Trigonal Li2MoF6 from first principles

This crystal was derived from Li2WF6 (P-31m; itself a constructed crystal) by rearranging the Li and W atoms into a pattern of space group P312, then replacing W by Mo.

How was it computed?
Structure relaxed by r2SCAN in the program VASP. Relaxed separately: PBEsol (VASP) and the machine-learned potential MACE-MPA-0.

Computing times, on virtual CPUs of a shared Intel Xeon server
Method | k-points | One run
r2SCAN (VASP) | 7×7×7 | 4.8 min on 4 CPUs
PBEsol (VASP) | 7×7×7 | 4.5 min on 1 CPU
SCAN (VASP) | 7×7×7 | 10 min on 2 CPUs
MS-B86bl (VASP) | 7×7×7 | 2.6 min on 6 CPUs
MACE-MPA-0 | n/a | under 1 s on 1 CPU
One run is the wall time to compute the 9-atom cell from scratch, at fixed geometry with those k-points, plus any analysis of its bands, orbitals and charges, which differs between methods.

r2SCAN often misses the gap of magnetic compounds like this one. Bulk Li2MoF6 was computed with parallel spins. At its relaxed geometry under PBEsol, one antiparallel start ends about 15 meV per magnetic atom higher, and no other order was tried.

Where are the atoms?
The crystal is trigonal, P312 (No. 149), with a = 5.060 Å, c = 4.440 Å. Its sites are Li 1c (1/3, 2/3, 0), 1b (0, 0, 1/2); Mo 1e (2/3, 1/3, 0); F 6l (0.3413, 0.0055, 0.240).

What does the calculation predict?
Property | r2SCAN | PBEsol | MACE-MPA-0
Formation energy (eV/atom) | −2.918 | −2.658 | n/a
Spin moment per atom (μB) | 0.22 | 0.22 | n/a
Volume per atom (Å³) | 10.94 | 11.17 | 12.32
Bulk modulus (GPa) | n/a | n/a | 30

It has no band gap in r2SCAN, and the states at the Fermi level are mainly Mo d and F p. MS-B86bl typically makes a semiconductor's gap 0.8 eV too narrow. MS-B86bl in the program VASP disagrees on the band gap, giving 0.61 eV. The hybrid HSE06 in the program VASP has no result, as it failed a test of convergence. PBEsol+DMFT in the program w2dynamics has no result, as its self-consistent loop didn't settle.

What is known of its stability?
At 0 K, MACE-MPA-0 finds no imaginary vibration in a supercell of 72 atoms.